Relaxed structures from a DFT study of H2O2 adsorbed on fluorinated monoclinic HfO2(001), with 7.6 bridging F per nm²

They can include metastable forms and reference structures, such as a clean host or a free molecule. Learned potentials proposed many of the starting structures, and made any amorphous part.

A slab (F16H2Hf32O58), relaxed in r2SCAN+rVV10 with the first 28 atoms held:
108
Lattice="10.179 0 0 0 10.3684 0 0 0 27" pbc="T T F"
F 4.031 1.17 5
F 9.121 1.17 5
F 4.032 6.354 5
F 9.121 6.354 5
O 4.256 3.743 5.235
O 9.346 3.743 5.235
O 4.256 8.927 5.235
O 9.346 8.927 5.235
F 1.398 0.967 5.609
F 6.487 0.967 5.609
F 1.398 6.151 5.609
F 6.488 6.151 5.609
Hf 3.034 4.912 6.149
Hf 8.123 4.912 6.149
Hf 3.034 10.096 6.149
Hf 8.123 10.096 6.149
Hf 0.001 2.387 6.374
Hf 5.09 2.387 6.374
Hf 0.001 7.572 6.374
Hf 5.09 7.572 6.374
O 1.676 3.53 6.748
O 6.765 3.53 6.748
O 1.676 8.714 6.748
O 6.765 8.714 6.748
O 3.606 1.24 7.465
O 8.695 1.24 7.466
O 3.606 6.424 7.466
O 8.695 6.424 7.465
O 4.035 3.886 7.772
O 9.129 3.89 7.772
O 4.037 9.072 7.769
O 9.124 9.073 7.773
O 0.852 1.597 8.263
O 5.945 1.595 8.261
O 0.854 6.781 8.266
O 5.944 6.779 8.255
Hf 2.455 2.778 8.668
Hf 7.551 2.773 8.665
Hf 2.46 7.961 8.666
Hf 7.548 7.955 8.664
Hf 4.707 0.228 9.113
Hf 9.793 0.228 9.113
Hf 4.709 5.41 9.108
Hf 9.803 5.41 9.12
O 6.363 4.219 9.443
O 1.272 4.219 9.466
O 1.263 9.397 9.454
O 6.355 9.395 9.455
O 3.14 1.331 10.053
O 8.23 1.326 10.055
O 3.138 6.511 10.063
O 8.234 6.513 10.057
O 8.711 3.847 10.346
O 3.612 9.035 10.341
O 3.619 3.86 10.353
O 8.703 9.032 10.356
O 0.402 0.956 10.947
O 5.497 6.142 10.928
O 5.484 0.952 10.95
O 0.393 6.136 10.972
Hf 7.145 4.947 11.281
Hf 2.062 4.955 11.314
Hf 2.051 10.128 11.284
Hf 7.129 10.119 11.295
Hf 4.298 2.416 11.73
Hf 9.394 2.398 11.733
Hf 4.29 7.568 11.726
Hf 9.372 7.588 11.744
O 0.832 3.566 12.137
O 5.938 3.551 12.106
O 5.907 8.741 12.135
O 0.809 8.756 12.136
O 2.705 1.3 12.628
O 7.82 1.27 12.636
O 7.804 6.461 12.65
O 2.699 6.481 12.668
O 8.266 3.926 12.925
O 3.151 9.128 12.926
O 8.23 9.103 12.948
O 3.181 3.949 12.956
O 5.07 1.664 13.627
O 5.072 6.813 13.571
O 10.159 1.657 13.665
O 10.142 6.856 13.697
Hf 6.784 2.727 13.993
Hf 1.668 2.793 14.021
Hf 1.671 7.956 14.009
Hf 6.699 7.965 14.058
Hf 3.709 0.301 14.23
Hf 8.799 5.434 14.25
Hf 8.826 0.237 14.265
Hf 3.76 5.459 14.352
F 5.382 4.1 14.734
F 5.445 9.561 14.677
F 0.274 4.228 14.77
F 0.347 9.429 14.788
O 2.487 1.439 15.181
O 7.584 1.38 15.179
O 7.489 6.516 15.189
O 2.509 6.662 15.217
F 2.704 4.008 15.424
F 7.833 3.955 15.389
F 7.88 9.111 15.413
F 2.862 9.161 15.413
H 6.047 5.916 15.976
H 4.237 7.79 16.075
O 5.085 6.095 16.191
O 5.181 7.545 16.188

A slab (F16H2Hf32O58), relaxed in r2SCAN+rVV10 with the first 28 atoms held:
108
Lattice="10.179 0 0 0 10.3684 0 0 0 27" pbc="T T F"
F 4.031 1.17 5
F 9.121 1.17 5
F 4.032 6.354 5
F 9.121 6.354 5
O 4.256 3.743 5.235
O 9.346 3.743 5.235
O 4.256 8.927 5.235
O 9.346 8.927 5.235
F 1.398 0.967 5.609
F 6.487 0.967 5.609
F 1.398 6.151 5.609
F 6.488 6.151 5.609
Hf 3.034 4.912 6.149
Hf 8.123 4.912 6.149
Hf 3.034 10.096 6.149
Hf 8.123 10.096 6.149
Hf 0.001 2.387 6.374
Hf 5.09 2.387 6.374
Hf 0.001 7.572 6.374
Hf 5.09 7.572 6.374
O 1.676 3.53 6.748
O 6.765 3.53 6.748
O 1.676 8.714 6.748
O 6.765 8.714 6.748
O 3.606 1.24 7.465
O 8.695 1.24 7.466
O 3.606 6.424 7.466
O 8.695 6.424 7.465
O 4.038 3.889 7.768
O 9.125 3.889 7.772
O 4.035 9.071 7.773
O 9.13 9.074 7.771
O 0.855 1.595 8.265
O 5.943 1.596 8.258
O 0.852 6.781 8.263
O 5.944 6.781 8.262
Hf 2.461 2.776 8.664
Hf 7.548 2.772 8.664
Hf 2.455 7.962 8.67
Hf 7.552 7.957 8.664
Hf 4.708 0.225 9.109
Hf 9.805 0.225 9.12
Hf 4.706 5.412 9.112
Hf 9.793 5.411 9.113
O 6.364 9.403 9.442
O 1.262 4.212 9.454
O 6.356 4.214 9.452
O 1.273 9.402 9.468
O 3.138 1.326 10.06
O 8.235 1.327 10.056
O 3.14 6.515 10.054
O 8.23 6.509 10.055
O 3.613 3.849 10.335
O 8.712 9.029 10.346
O 8.702 3.849 10.354
O 3.619 9.043 10.358
O 5.494 0.952 10.932
O 0.403 6.142 10.947
O 0.395 0.953 10.969
O 5.481 6.134 10.953
Hf 2.052 4.943 11.282
Hf 7.131 4.937 11.291
Hf 2.064 10.141 11.318
Hf 7.143 10.129 11.279
Hf 4.288 2.385 11.724
Hf 9.375 2.403 11.741
Hf 4.297 7.598 11.735
Hf 9.397 7.582 11.734
O 5.915 3.547 12.126
O 0.806 3.578 12.136
O 5.939 8.731 12.106
O 0.832 8.752 12.143
O 7.8 1.276 12.646
O 2.701 6.483 12.633
O 7.819 6.455 12.637
O 2.707 1.301 12.663
O 3.158 3.942 12.91
O 8.23 3.921 12.948
O 8.267 9.107 12.921
O 3.18 9.142 12.967
O 5.066 1.64 13.587
O 5.064 6.848 13.631
O 10.133 1.671 13.679
O 10.158 6.839 13.67
Hf 1.669 2.773 14.011
Hf 6.707 2.774 14.037
Hf 6.776 7.912 13.993
Hf 1.677 7.974 14.027
Hf 8.817 0.238 14.236
Hf 3.704 5.469 14.23
Hf 8.82 5.424 14.264
Hf 3.743 0.291 14.368
F 5.45 4.378 14.66
F 5.385 9.293 14.735
F 0.302 4.224 14.793
F 0.285 9.408 14.78
O 7.514 1.322 15.184
O 2.428 1.426 15.2
O 2.494 6.621 15.187
O 7.576 6.564 15.184
F 7.852 3.924 15.421
F 2.782 3.988 15.376
F 7.839 9.136 15.387
F 2.73 9.174 15.438
H 6.139 0.721 15.885
O 5.256 2.358 16.128
O 5.192 0.914 16.191
H 5.634 2.58 16.994

A slab (F16H2Hf32O58), relaxed in r2SCAN+rVV10 with the first 28 atoms held:
108
Lattice="10.179 0 0 0 10.3684 0 0 0 27" pbc="T T F"
F 4.031 1.17 5
F 9.121 1.17 5
F 4.032 6.354 5
F 9.121 6.354 5
O 4.256 3.743 5.235
O 9.346 3.743 5.235
O 4.256 8.927 5.235
O 9.346 8.927 5.235
F 1.398 0.967 5.609
F 6.487 0.967 5.609
F 1.398 6.151 5.609
F 6.488 6.151 5.609
Hf 3.034 4.912 6.149
Hf 8.123 4.912 6.149
Hf 3.034 10.096 6.149
Hf 8.123 10.096 6.149
Hf 0.001 2.387 6.374
Hf 5.09 2.387 6.374
Hf 0.001 7.572 6.374
Hf 5.09 7.572 6.374
O 1.676 3.53 6.748
O 6.765 3.53 6.748
O 1.676 8.714 6.748
O 6.765 8.714 6.748
O 3.606 1.24 7.465
O 8.695 1.24 7.466
O 3.606 6.424 7.466
O 8.695 6.424 7.465
O 4.035 3.888 7.773
O 9.129 3.889 7.771
O 4.037 9.072 7.769
O 9.127 9.073 7.769
O 0.852 1.599 8.263
O 5.943 1.597 8.262
O 0.853 6.782 8.267
O 5.942 6.781 8.262
Hf 2.456 2.777 8.669
Hf 7.551 2.773 8.664
Hf 2.46 7.96 8.666
Hf 7.55 7.956 8.662
Hf 4.705 0.227 9.112
Hf 9.796 0.227 9.111
Hf 4.707 5.411 9.112
Hf 9.805 5.407 9.119
O 6.363 4.221 9.444
O 1.267 9.401 9.45
O 6.356 9.399 9.448
O 1.275 4.218 9.464
O 3.137 1.329 10.056
O 8.229 1.324 10.053
O 3.138 6.509 10.062
O 8.232 6.509 10.058
O 8.71 3.844 10.347
O 3.612 9.032 10.34
O 8.702 9.031 10.34
O 3.621 3.852 10.357
O 0.398 0.955 10.949
O 5.48 0.95 10.949
O 5.489 6.134 10.945
O 0.394 6.13 10.967
Hf 7.139 4.939 11.282
Hf 2.065 4.952 11.315
Hf 2.053 10.13 11.285
Hf 7.136 10.131 11.28
Hf 4.294 2.406 11.739
Hf 9.396 2.402 11.735
Hf 4.284 7.572 11.734
Hf 9.376 7.584 11.73
O 5.939 3.531 12.103
O 0.838 3.56 12.134
O 0.809 8.753 12.12
O 5.904 8.752 12.125
O 2.712 1.289 12.641
O 7.814 1.281 12.635
O 7.788 6.467 12.647
O 2.701 6.483 12.659
O 8.26 3.938 12.927
O 3.151 9.125 12.919
O 8.239 9.116 12.919
O 3.182 3.947 12.96
O 5.057 6.843 13.616
O 5.08 1.632 13.651
O 10.159 1.661 13.666
O 10.116 6.864 13.67
Hf 6.768 2.749 14.004
Hf 1.68 2.78 14.023
Hf 1.65 7.961 14.006
Hf 6.737 7.958 13.994
Hf 3.716 0.261 14.254
Hf 8.813 0.257 14.254
Hf 8.797 5.441 14.255
Hf 3.729 5.474 14.357
F 5.394 4.171 14.69
F 0.279 4.236 14.754
F 0.291 9.416 14.775
F 5.374 9.392 14.765
O 2.494 1.42 15.182
O 7.583 1.404 15.183
O 2.383 6.601 15.195
O 7.511 6.565 15.199
F 2.716 3.979 15.427
F 7.84 3.975 15.399
F 7.835 9.138 15.378
F 2.754 9.155 15.391
O 4.654 6.179 16.312
H 6.503 5.917 16.463
O 5.763 5.605 17.046
H 4.052 6.49 17.001
